Relaxed structures: P4mm BaTiO3(100) on I-42m Cu2CdSnTe4(001)

5 cells of BaTiO3(100) on 2 of Cu2CdSnTe4(001), with [012] along [110]; the film is strained by −1.2% and −2.7% in the plane and +3.4% along its normal. The learned potential PET-MAD placed the film on the substrate, for up to three pairs of terminations. DFT then relaxed up to 6 Å on each side of the interface, with the rest of the substrate held and the rest of the film rigid, and the same atoms of each slab alone.

The strained slab of P4mm BaTiO3(100) alone (25 Ba, 75 O and 25 Ti atoms), relaxed in r2SCAN+rVV10:
125
Lattice="6.2137 6.2137 0 -6.2137 6.2137 0 0 0 32" pbc="T T F"
O -0.789 2.01 6.824
O 2.939 3.253 6.824
O 0.446 4.48 6.823
O -2.032 5.738 6.824
O 4.174 5.723 6.823
O -4.525 6.965 6.823
O 1.696 6.981 6.824
O -0.797 8.208 6.823
O 2.931 9.451 6.823
O 0.453 10.709 6.824
Ti -0.065 0.086 6.982
Ti -1.308 3.815 6.982
Ti 2.42 5.057 6.982
Ti -2.551 7.543 6.982
Ti 1.178 8.786 6.982
O -1.367 3.844 8.824
O 2.361 5.086 8.824
O 6.089 6.329 8.824
O -2.61 7.572 8.824
O 1.118 8.815 8.824
Ba 1.142 2.589 8.86
Ba -3.829 5.074 8.86
Ba -0.101 6.317 8.86
Ba 3.627 7.56 8.86
Ba -1.344 10.045 8.86
O -0.752 1.987 10.893
O 2.976 3.229 10.893
O 0.488 4.466 10.893
O -1.995 5.715 10.893
O 4.216 5.709 10.893
O -4.483 6.951 10.893
O 1.733 6.958 10.893
O -0.755 8.194 10.893
O 2.974 9.437 10.893
O 0.49 10.686 10.893
Ti -0.071 0.087 10.985
Ti -1.314 3.815 10.985
Ti 2.414 5.058 10.985
Ti -2.557 7.543 10.985
Ti 1.171 8.786 10.985
O -0.093 0.106 12.863
O -1.336 3.834 12.863
O 2.393 5.077 12.863
O -2.578 7.562 12.863
O 1.15 8.805 12.863
Ba 1.118 2.591 13.001
Ba -3.853 5.077 13.001
Ba -0.125 6.319 13.001
Ba 3.603 7.562 13.001
Ba -1.368 10.048 13.001
O -0.693 1.961 14.975
O -3.165 3.211 14.974
O 3.035 3.204 14.975
O 0.564 4.453 14.974
O -1.935 5.689 14.975
O 4.292 5.696 14.974
O -4.407 6.939 14.974
O 1.793 6.932 14.975
O -0.679 8.181 14.974
O 0.55 10.66 14.975
Ti -1.413 3.838 15.128
Ti 2.316 5.081 15.128
Ti 6.044 6.324 15.128
Ti -2.655 7.567 15.128
Ti 1.073 8.809 15.128
O -0.093 0.106 16.972
O -1.336 3.834 16.972
O 2.393 5.077 16.972
O -2.578 7.562 16.972
O 1.15 8.805 16.972
Ba 1.118 2.591 17.11
Ba -3.853 5.077 17.11
Ba -0.125 6.319 17.11
Ba 3.603 7.562 17.11
Ba -1.368 10.048 17.11
O -0.693 1.961 19.085
O -3.165 3.211 19.083
O 3.035 3.204 19.085
O 0.564 4.453 19.083
O -1.935 5.689 19.085
O 4.292 5.696 19.083
O -4.407 6.939 19.083
O 1.793 6.932 19.085
O -0.679 8.181 19.083
O 0.55 10.66 19.085
Ti -1.413 3.838 19.238
Ti 2.316 5.081 19.238
Ti 6.044 6.324 19.238
Ti -2.655 7.567 19.238
Ti 1.073 8.809 19.238
O -1.35 3.833 21.124
O 2.379 5.076 21.124
O 6.107 6.319 21.124
O -2.592 7.561 21.124
O 1.136 8.804 21.124
Ba 1.119 2.591 21.151
Ba -3.852 5.076 21.151
Ba -0.123 6.319 21.151
Ba 3.605 7.562 21.151
Ba -1.366 10.047 21.151
O -0.736 1.97 23.214
O 2.993 3.212 23.214
O 0.509 4.456 23.213
O -1.978 5.698 23.214
O 4.238 5.699 23.213
O -4.462 6.941 23.213
O 1.75 6.941 23.214
O -0.733 8.184 23.213
O 2.995 9.427 23.213
O 0.507 10.669 23.214
Ti -1.359 3.825 23.269
Ti 2.369 5.068 23.269
Ti 6.098 6.31 23.269
Ti -2.602 7.553 23.269
Ti 1.127 8.796 23.269
Ba 1.13 2.588 25.138
Ba -3.841 5.073 25.138
Ba -0.112 6.316 25.138
Ba 3.616 7.559 25.138
Ba -1.355 10.044 25.138
O -1.357 3.832 25.151
O 2.371 5.075 25.151
O 6.1 6.317 25.151
O -2.599 7.56 25.151
O 1.129 8.803 25.151

The interface (25 Ba, 8 Cd, 16 Cu, 75 O, 8 Sn, 32 Te and 25 Ti atoms), relaxed in r2SCAN+rVV10:
189
Lattice="6.2137 6.2137 0 -6.2137 6.2137 0 0 0 57.6" pbc="T T F"
Te -1.33 1.679 7.03
Te 1.371 4.562 7.031
Cu -3.099 6.241 7.037
Cu 3.115 6.241 7.037
Te -1.33 7.892 7.03
Te 1.371 10.776 7.031
Cd -3.11 9.309 8.738
Cd 3.104 9.309 8.738
Sn -0.005 6.207 8.81
Sn -0.005 12.421 8.81
Te -1.558 4.668 10.546
Te 4.655 4.668 10.546
Te -4.664 7.753 10.547
Te 1.55 7.753 10.547
Cu 0 3.107 11.873
Cu -3.107 6.214 11.873
Cu 3.107 6.214 11.873
Cu 0 9.32 11.873
Te -1.566 1.566 13.207
Te -4.648 4.648 13.207
Te 1.566 4.648 13.207
Te -1.566 7.78 13.207
Cd 0 0 14.961
Sn -3.107 3.107 14.961
Sn 3.107 3.107 14.961
Cd 0 6.214 14.961
Te 1.566 1.566 16.715
Te -1.566 4.648 16.715
Te 4.648 4.648 16.715
Te 1.566 7.78 16.715
Cu 0 3.107 18.049
Cu -3.107 6.214 18.049
Cu 3.107 6.214 18.049
Cu 0 9.32 18.049
Te -1.541 1.541 19.383
Te -4.673 4.673 19.383
Te 1.541 4.673 19.383
Te -1.541 7.755 19.383
Sn 0 0 21.136
Cd -3.107 3.107 21.136
Cd 3.107 3.107 21.136
Sn 0 6.214 21.136
Te 1.541 1.541 22.89
Te -1.541 4.673 22.89
Te 4.673 4.673 22.89
Te 1.541 7.755 22.89
Cu 0 3.107 24.224
Cu -3.107 6.214 24.224
Cu 3.107 6.214 24.224
Cu 0 9.32 24.224
Te -4.641 4.646 25.513
Te 4.639 7.783 25.514
Te 1.523 4.694 25.557
Te -1.524 7.732 25.557
Cd 0.003 0.004 27.24
Sn 3.106 3.106 27.214
Sn 3.098 9.314 27.274
Cd -0.01 6.203 27.458
Te 4.605 4.676 28.927
Te -4.61 7.761 28.933
Te -1.628 4.543 29.114
Te 1.605 7.871 29.111
Cu -0.48 2.444 30.108
Cu 0.444 9.953 30.119
O -0.687 1.829 31.812
O 0.646 10.54 31.835
Ba 3.087 9.291 32.349
Ba 0.639 4.357 32.4
O -1.861 5.572 32.444
Ba 4.321 5.585 32.355
Ba -4.366 6.786 32.353
O 1.821 6.798 32.444
Ba -0.683 8.013 32.398
O -3.127 9.292 32.442
O -0.02 12.4 34.206
O 1.188 2.436 34.282
O -1.239 3.645 34.286
O -3.789 4.928 34.286
Ti -1.888 5.564 34.334
Ti 1.837 6.805 34.334
O 3.751 7.442 34.286
O 1.2 8.725 34.287
Ti -3.131 9.292 34.316
O -1.228 9.934 34.282
O 2.463 4.95 34.358
O -0.02 6.186 34.369
O -2.506 7.419 34.357
Ti -0.641 1.835 34.528
Ti 0.594 10.534 34.522
O -0.629 1.811 36.336
O 0.595 10.559 36.332
Ba 0.611 4.36 36.405
O -1.895 5.53 36.359
Ba 4.256 5.537 36.407
Ba -4.315 6.833 36.408
O 1.864 6.839 36.36
Ba -0.671 8.011 36.404
O -3.122 9.291 36.365
Ba 3.076 9.293 36.408
O 1.261 2.457 38.381
O -1.238 3.692 38.383
O -3.71 4.942 38.381
O 2.49 4.935 38.383
O 0.018 6.185 38.381
O -2.481 7.421 38.383
O 3.746 7.428 38.381
O 1.247 8.663 38.383
O -1.225 9.913 38.381
O 0.004 12.392 38.383
Ti -0.716 1.842 38.536
Ti 3.013 3.084 38.536
Ti -1.958 5.57 38.536
Ti 1.77 6.812 38.536
Ti 0.527 10.541 38.536
O -0.639 1.837 40.38
O -1.881 5.566 40.38
O 1.847 6.808 40.38
O -3.124 9.294 40.38
O 0.604 10.536 40.38
Ba 0.572 4.323 40.517
Ba 4.3 5.566 40.517
Ba -4.399 6.808 40.517
Ba -0.671 8.051 40.517
Ba 3.057 9.294 40.517
O 1.261 2.457 42.491
O -1.238 3.692 42.492
O -3.71 4.942 42.491
O 2.49 4.935 42.492
O 0.018 6.185 42.491
O -2.481 7.421 42.492
O 3.746 7.428 42.491
O 1.247 8.663 42.492
O -1.225 9.913 42.491
O 0.004 12.392 42.492
Ti -0.716 1.842 42.645
Ti 3.013 3.084 42.645
Ti -1.958 5.57 42.645
Ti 1.77 6.812 42.645
Ti 0.527 10.541 42.645
O -0.639 1.837 44.489
O -1.881 5.566 44.489
O 1.847 6.808 44.489
O -3.124 9.294 44.489
O 0.604 10.536 44.489
Ba 0.572 4.323 44.627
Ba 4.3 5.566 44.627
Ba -4.399 6.808 44.627
Ba -0.671 8.051 44.627
Ba 3.057 9.294 44.627
Ti -0.671 1.83 46.634
O 1.222 2.465 46.578
Ti 3.058 3.072 46.634
O -1.27 3.703 46.578
O 2.459 4.946 46.578
O -3.749 4.95 46.578
Ti -1.913 5.558 46.634
O -0.021 6.193 46.578
O 6.187 6.189 46.578
Ti 1.815 6.801 46.634
O -2.512 7.431 46.578
O 3.708 7.435 46.578
O 1.216 8.674 46.578
O -1.263 9.921 46.578
Ti 0.572 10.529 46.634
O -0.644 1.832 48.59
O -1.887 5.56 48.59
O 1.841 6.803 48.59
O -3.13 9.289 48.59
O 0.599 10.531 48.59
Ba 0.573 4.326 48.665
Ba 4.302 5.569 48.665
Ba -4.397 6.811 48.665
Ba -0.669 8.054 48.665
Ba 3.059 9.297 48.665
Ti -0.748 1.879 50.517
Ti 2.981 3.122 50.517
Ti -1.99 5.608 50.517
Ti 1.738 6.85 50.517
Ti 0.495 10.579 50.517
O 1.301 2.439 50.63
O -1.205 3.649 50.625
O -3.67 4.924 50.63
O 2.524 4.892 50.625
O 0.058 6.167 50.63
O -2.447 7.377 50.625
O 3.786 7.41 50.63
O 1.281 8.62 50.625
O -1.185 9.895 50.63
O 0.038 12.348 50.625

The strained slab of P4mm BaTiO3(100) alone (25 Ba, 75 O and 25 Ti atoms), relaxed in r2SCAN+rVV10:
125
Lattice="6.2137 6.2137 0 -6.2137 6.2137 0 0 0 32" pbc="T T F"
O -0.644 1.835 6.895
Ba 0.593 4.321 6.918
O -1.887 5.563 6.895
Ba 4.321 5.563 6.918
Ba -4.378 6.806 6.918
O 1.841 6.806 6.894
Ba -0.65 8.049 6.918
O -3.129 9.291 6.894
Ba 3.078 9.292 6.918
O 0.599 10.534 6.895
Ti -0.655 1.836 8.85
O 1.221 2.457 8.829
Ti 3.074 3.079 8.849
O -1.265 3.699 8.83
O -3.75 4.942 8.829
O 2.463 4.941 8.83
Ti -1.897 5.564 8.848
O -0.022 6.185 8.829
Ti 1.831 6.807 8.85
O -2.508 7.427 8.83
O 3.707 7.428 8.83
O 1.22 8.669 8.829
O -1.264 9.913 8.83
Ti 0.588 10.535 8.85
O -0.023 12.398 8.83
O -0.641 1.835 10.848
O -1.884 5.563 10.848
O 1.844 6.806 10.848
O -3.127 9.291 10.848
O 0.602 10.534 10.848
Ba 0.585 4.322 10.895
Ba 4.314 5.564 10.895
Ba -4.385 6.808 10.896
Ba -0.657 8.05 10.896
Ba 3.071 9.293 10.895
O 1.255 2.457 12.857
O -1.244 3.693 12.858
O -3.716 4.943 12.857
O 2.484 4.936 12.858
O 0.012 6.185 12.857
O -2.487 7.421 12.858
O 3.74 7.428 12.857
O 1.241 8.664 12.858
O -1.231 9.913 12.857
O -0.002 12.392 12.858
Ti -0.721 1.842 13.011
Ti 3.007 3.085 13.011
Ti -1.964 5.57 13.011
Ti 1.764 6.813 13.011
Ti 0.521 10.541 13.011
O -0.645 1.838 14.856
O -1.887 5.566 14.856
O 1.841 6.809 14.856
O -3.13 9.294 14.856
O 0.598 10.537 14.856
Ba 0.566 4.323 14.993
Ba 4.294 5.566 14.993
Ba -4.405 6.809 14.993
Ba -0.677 8.051 14.993
Ba 3.051 9.294 14.993
O 1.255 2.457 16.967
O -1.244 3.693 16.968
O -3.716 4.943 16.967
O 2.484 4.936 16.968
O 0.012 6.185 16.967
O -2.487 7.421 16.968
O 3.74 7.428 16.967
O 1.241 8.664 16.968
O -1.231 9.913 16.967
O -0.002 12.392 16.968
Ti -0.721 1.842 17.121
Ti 3.007 3.085 17.121
Ti -1.964 5.57 17.121
Ti 1.764 6.813 17.121
Ti 0.521 10.541 17.121
O -0.645 1.838 18.965
O -1.887 5.566 18.965
O 1.841 6.809 18.965
O -3.13 9.294 18.965
O 0.598 10.537 18.965
Ba 0.566 4.323 19.103
Ba 4.294 5.566 19.103
Ba -4.405 6.809 19.103
Ba -0.677 8.051 19.103
Ba 3.051 9.294 19.103
Ti -0.676 1.83 21.11
O 1.216 2.465 21.054
Ti 3.052 3.073 21.11
O -1.276 3.703 21.054
O 2.453 4.946 21.054
O -3.755 4.951 21.054
Ti -1.919 5.558 21.11
O -0.026 6.193 21.054
O 6.181 6.189 21.054
Ti 1.809 6.801 21.11
O -2.518 7.432 21.054
O 3.702 7.436 21.054
O 1.21 8.674 21.054
O -1.269 9.921 21.054
Ti 0.566 10.529 21.11
O -0.65 1.833 23.066
Ba 0.568 4.326 23.141
O -1.893 5.561 23.066
Ba 4.296 5.569 23.141
Ba -4.403 6.812 23.141
O 1.835 6.803 23.066
Ba -0.675 8.054 23.141
O -3.135 9.289 23.066
Ba 3.053 9.297 23.141
O 0.593 10.532 23.066
Ti -0.753 1.88 24.993
Ti 2.975 3.123 24.993
Ti -1.996 5.608 24.993
Ti 1.732 6.851 24.993
Ti 0.489 10.579 24.993
O 1.295 2.439 25.106
O -1.211 3.65 25.101
O -3.676 4.925 25.106
O 2.518 4.892 25.101
O 0.052 6.168 25.106
O -2.453 7.378 25.101
O 3.78 7.41 25.106
O 1.275 8.62 25.101
O -1.191 9.896 25.106
O 0.032 12.349 25.101
